Relaxed crystal structures

Zr3AlN (Cmcm), relaxed in r2SCAN:
{"group": "Cmcm", "cell": {"a": 3.37, "b": 11.539, "c": 8.997}, "sites": [["Zr", "4c", 0, 0.0451, 0.25], ["Zr", "8f", 0, 0.3732, 0.0423], ["Al", "4c", 0, 0.7474, 0.25], ["N", "4a", 0, 0, 0]]}

ZrNb2N (P4/nmm), relaxed in r2SCAN:
{"group": "P4/nmm", "origin": 1, "cell": {"a": 3.314, "c": 11.199}, "sites": [["Zr", "2c", 0, 0.5, 0.0997], ["N", "2c", 0, 0.5, 0.9022], ["Nb", "2c", 0, 0.5, 0.7119], ["Nb", "2c", 0, 0.5, 0.4257]]}

Lu2Zr2N (P-3m1), relaxed in r2SCAN:
{"group": "P-3m1", "cell": {"a": 3.33, "c": 10.928}, "sites": [["Zr", "2d", "1/3", "2/3", 0.1142], ["Lu", "2d", "1/3", "2/3", 0.6302], ["N", "1a", 0, 0, 0]]}

ZrTi2N (Cmmm), relaxed in r2SCAN:
{"group": "Cmmm", "cell": {"a": 4.665, "b": 8.489, "c": 3.058}, "sites": [["Zr", "2a", 0, 0, 0], ["N", "2b", 0.5, 0, 0], ["Ti", "4j", 0, 0.3394, 0.5]]}

Zr4Nb8N3 (P4/mmm), relaxed in r2SCAN:
{"group": "P4/mmm", "cell": {"a": 3.295, "c": 22.18}, "sites": [["Zr", "1a", 0, 0, 0], ["N", "1c", 0.5, 0.5, 0], ["Zr", "2h", 0.5, 0.5, 0.107], ["N", "2g", 0, 0, 0.099], ["Nb", "2g", 0, 0, 0.1982], ["Nb", "2h", 0.5, 0.5, 0.2682], ["Nb", "2g", 0, 0, 0.3431], ["Nb", "2h", 0.5, 0.5, 0.4156], ["Zr", "1b", 0, 0, 0.5]]}

Zr5Nb11N4 (P4mm), relaxed in r2SCAN:
{"group": "P4mm", "cell": {"a": 3.296, "c": 29.388}, "sites": [["Zr", "1a", 0, 0, 0], ["N", "1b", 0.5, 0.5, 0.0039], ["Zr", "1b", 0.5, 0.5, 0.0776], ["N", "1a", 0, 0, 0.0796], ["Zr", "1a", 0, 0, 0.1584], ["N", "1b", 0.5, 0.5, 0.1565], ["Zr", "1b", 0.5, 0.5, 0.2361], ["N", "1a", 0, 0, 0.2321], ["Nb", "1a", 0, 0, 0.3055], ["Nb", "1b", 0.5, 0.5, 0.3584], ["Nb", "1a", 0, 0, 0.4151], ["Nb", "1b", 0.5, 0.5, 0.4692], ["Zr", "1a", 0, 0, 0.533], ["Nb", "1b", 0.5, 0.5, 0.5985], ["Nb", "1a", 0, 0, 0.6518], ["Nb", "1b", 0.5, 0.5, 0.7088], ["Nb", "1a", 0, 0, 0.765], ["Nb", "1b", 0.5, 0.5, 0.8214], ["Nb", "1a", 0, 0, 0.8778], ["Nb", "1b", 0.5, 0.5, 0.9303]]}

Zr3Nb5N2 (P4/nmm), relaxed in r2SCAN:
{"group": "P4/nmm", "origin": 1, "cell": {"a": 3.285, "c": 29.942}, "sites": [["Zr", "2c", 0, 0.5, 0.0397], ["N", "2c", 0, 0.5, 0.9621], ["Zr", "2c", 0, 0.5, 0.8856], ["N", "2c", 0, 0.5, 0.1134], ["Zr", "2c", 0, 0.5, 0.1903], ["Nb", "2c", 0, 0.5, 0.7476], ["Nb", "2c", 0, 0.5, 0.3045], ["Nb", "2c", 0, 0.5, 0.6388], ["Nb", "2c", 0, 0.5, 0.4168], ["Nb", "2c", 0, 0.5, 0.5282]]}

Zr5Nb7N3 (P4/mmm), relaxed in r2SCAN:
{"group": "P4/mmm", "cell": {"a": 3.293, "c": 22.599}, "sites": [["Zr", "1a", 0, 0, 0], ["N", "1c", 0.5, 0.5, 0], ["Zr", "2h", 0.5, 0.5, 0.0989], ["N", "2g", 0, 0, 0.1007], ["Zr", "2g", 0, 0, 0.2019], ["Nb", "2h", 0.5, 0.5, 0.2834], ["Nb", "2g", 0, 0, 0.352], ["Nb", "2h", 0.5, 0.5, 0.4274], ["Nb", "1b", 0, 0, 0.5]]}
